Relaxed point defects in OsSSe (P213)

Each is one defect in a periodic cell, named by the atoms that it adds and removes. Nearby atoms may have rearranged, and its site needn't be the most stable one. Unless it was free, the lattice is the bulk crystal's, which may come from another functional.

S in place of one Os atom (Os15S17Se16, charge +4, atomic moments summing to 1.8 μB), loosely relaxed in r2SCAN:
48
Lattice="5.8091 -5.8091 -5.8091 5.8091 5.8091 -5.8091 5.8091 -5.8091 5.8091" pbc="T T T"
Se 12.359 -0.752 -9.298
Os 8.767 0.048 -8.755
Se 9.405 -2.214 -8.027
Se 13.841 -5.117 -6.497
S 12.285 -2.223 -6.47
Se 8.042 0.662 -6.483
S 6.58 3.375 -6.547
Os 11.576 -0.054 -5.879
Os 8.664 -2.866 -5.76
Os 14.478 -2.868 -5.759
Se 10.939 -3.61 -5.125
S 9.396 -0.691 -5.142
S 15.028 -6.547 -5.048
Se 12.28 -6.488 -3.59
S 8.054 -3.591 -3.582
S 13.855 -3.593 -3.569
Se 6.509 -0.703 -3.605
S 8.054 2.215 -3.58
Os 8.755 -5.754 -2.977
Os 8.775 0.05 -2.956
Os 11.665 -8.753 -2.859
Os 5.855 -2.975 -2.876
Os 5.857 2.848 -2.873
Os 11.669 -2.949 -2.839
S 5.159 0.675 -2.253
Se 9.395 -8.011 -2.222
S 5.134 -5.129 -2.231
S 10.937 -5.127 -2.229
Se 3.594 -2.205 -2.233
Se 9.402 -2.197 -2.215
Se 2.328 0.747 -0.751
S 12.316 -8.029 -0.699
Se 8.029 -5.108 -0.698
S 6.472 -2.204 -0.686
Os 11.569 -5.875 -0.055
Os 5.757 -0.052 -0.063
Os 2.865 -2.847 0.041
S 11.567 -0.032 -0.026
Os 8.669 -2.836 0.051
Se 5.14 -3.608 0.648
Se 10.875 -9.267 0.731
S 9.375 -6.473 0.658
Se 10.918 -3.608 0.694
S 3.584 -0.681 0.658
Se 6.497 -6.498 2.211
S 8.045 -3.584 2.227
Os 8.75 -5.755 2.842
S 5.085 -5.037 3.406

S in place of one Os atom (Os15S17Se16, charge +5, atomic moments summing to 0.9 μB), loosely relaxed in r2SCAN:
48
Lattice="5.8091 -5.8091 -5.8091 5.8091 5.8091 -5.8091 5.8091 -5.8091 5.8091" pbc="T T T"
Se 12.369 -0.758 -9.272
Os 8.782 0.05 -8.759
Se 9.402 -2.217 -8.028
S 6.588 3.365 -6.557
Se 13.836 -5.117 -6.493
S 6.505 -2.221 -6.501
S 12.283 -2.225 -6.467
Se 8.043 0.656 -6.484
Os 11.578 -0.052 -5.881
Os 8.653 -2.869 -5.758
Os 14.477 -2.868 -5.758
Se 10.935 -3.611 -5.128
S 9.396 -0.694 -5.148
S 15.016 -6.547 -5.047
Se 12.276 -6.489 -3.588
S 8.053 -3.587 -3.584
S 13.856 -3.594 -3.567
Se 6.51 -0.697 -3.603
Se 12.311 -0.7 -3.607
S 8.053 2.219 -3.579
Os 8.75 -5.75 -2.988
Os 5.856 -2.974 -2.879
Os 8.785 0.047 -2.947
Os 5.852 2.853 -2.885
Os 11.668 -8.762 -2.841
Os 11.671 -2.955 -2.841
S 5.16 0.674 -2.251
Se 9.391 -8.014 -2.22
S 5.132 -5.122 -2.22
S 10.934 -5.136 -2.225
Se 3.594 -2.208 -2.236
Se 9.406 -2.201 -2.213
Se 2.331 0.749 -0.75
Se 8.031 -5.106 -0.696
S 6.474 -2.201 -0.686
Os 11.57 -5.876 -0.053
Os 5.754 -0.053 -0.061
Os 2.864 -2.849 0.04
S 11.577 -0.013 -0.021
Os 8.677 -2.831 0.05
Se 5.143 -3.601 0.644
Se 10.868 -9.261 0.738
S 9.375 -6.469 0.66
Se 10.922 -3.605 0.686
S 3.586 -0.684 0.656
S 8.051 -3.583 2.229
Os 8.74 -5.761 2.845
S 5.07 -5.024 3.364

One Os vacancy (Os35S36Se36, charge -2), relaxed in r2SCAN:
107
Lattice="0 -5.8091 -11.6183 -11.6183 0 5.8091 -5.8091 11.6183 0" pbc="T T T"
S -3.598 -3.598 -9.407
Se -5.115 -0.706 -9.417
S -3.586 2.221 -9.397
Se -5.113 5.114 -9.414
Os -2.861 0.049 -8.764
Os -5.759 -2.945 -8.679
Os -5.757 2.859 -8.672
Os -8.68 5.86 -8.749
S -6.471 -5.162 -8.064
Se -8.012 -2.21 -8.018
Se -2.214 -2.211 -8.021
S -6.49 0.683 -8.033
Se -8.018 3.608 -8.022
S -6.496 6.49 -8.036
Se -9.414 -5.108 -6.505
S -10.94 -2.224 -6.493
S -5.129 -2.223 -6.493
Se -9.415 0.699 -6.513
Se -3.604 0.696 -6.507
S -10.94 3.586 -6.493
S -5.131 3.59 -6.497
Se -9.416 6.507 -6.51
Os -11.671 -0.053 -5.859
Os -5.861 -0.047 -5.868
Os -11.667 5.758 -5.851
Os -5.858 5.765 -5.86
Os -8.765 -2.858 -5.761
Os -2.956 -2.854 -5.761
Os -14.567 2.952 -5.763
Os -8.763 2.953 -5.766
Os -2.955 2.953 -5.762
Se -12.322 -3.607 -5.112
Se -6.51 -3.6 -5.114
S -13.845 -0.69 -5.126
S -8.034 -0.681 -5.132
S -2.224 -0.686 -5.124
Se -12.313 2.202 -5.112
Se -6.503 2.212 -5.125
S -13.838 5.126 -5.126
S -8.032 5.125 -5.127
Se -6.51 8.016 -5.111
S -9.394 -3.586 -3.583
Se -10.921 -0.702 -3.6
Se -5.135 -0.669 -3.57
S -9.396 2.216 -3.588
S -3.586 2.224 -3.585
Se -10.922 5.105 -3.605
Se -5.111 5.116 -3.602
S -9.402 8.03 -3.588
Os -8.662 0.044 -2.976
Os -14.47 5.854 -2.951
Os -8.667 5.853 -2.953
Os -11.572 -2.955 -2.857
Os -2.85 0.06 -2.943
Os -11.57 2.85 -2.855
Os -5.765 2.862 -2.888
Os -11.572 8.645 -2.853
Os -5.764 8.667 -2.855
S -6.486 0.705 -2.27
Se -8.009 -2.198 -2.198
S -12.299 0.677 -2.22
Se -13.824 3.601 -2.206
Se -8.013 3.601 -2.207
S -12.296 6.49 -2.221
S -6.492 6.493 -2.221
Se -8.02 9.413 -2.205
S -10.941 -2.222 -0.68
Se -9.378 0.678 -0.671
Se -3.632 0.678 -0.697
S -10.934 3.585 -0.683
S -5.161 3.553 -0.667
Se -15.218 6.512 -0.703
Se -9.406 6.496 -0.693
Se -3.602 6.504 -0.699
S -10.919 9.357 -0.675
S -5.125 9.398 -0.682
Os -11.676 -0.049 -0.049
Os -2.941 2.941 0.045
Os -11.668 5.751 -0.049
Os -5.856 5.767 -0.049
Os -8.761 8.737 0.042
Os -14.596 8.767 0.049
Os -5.853 11.57 -0.047
Os -8.753 2.961 0.058
S -8.078 -0.677 0.705
Se -12.318 2.206 0.697
Se -6.503 2.172 0.674
S -13.84 5.129 0.681
S -8.032 5.121 0.679
Se -6.505 8.014 0.697
Se -12.288 8.052 0.679
S -8.066 10.954 0.65
Se -10.934 -0.694 2.214
S -9.394 2.222 2.226
Se -10.92 5.109 2.205
S -15.206 8.031 2.219
S -9.394 8.032 2.221
Se -10.942 10.92 2.178
Os -8.69 0.043 2.86
Os -14.475 5.858 2.855
Os -8.665 5.858 2.855
Os -11.571 2.857 2.951
Os -11.56 8.672 2.969
S -12.304 0.682 3.586
Se -13.828 3.603 3.605
S -12.301 6.492 3.582
Se -13.825 9.415 3.601
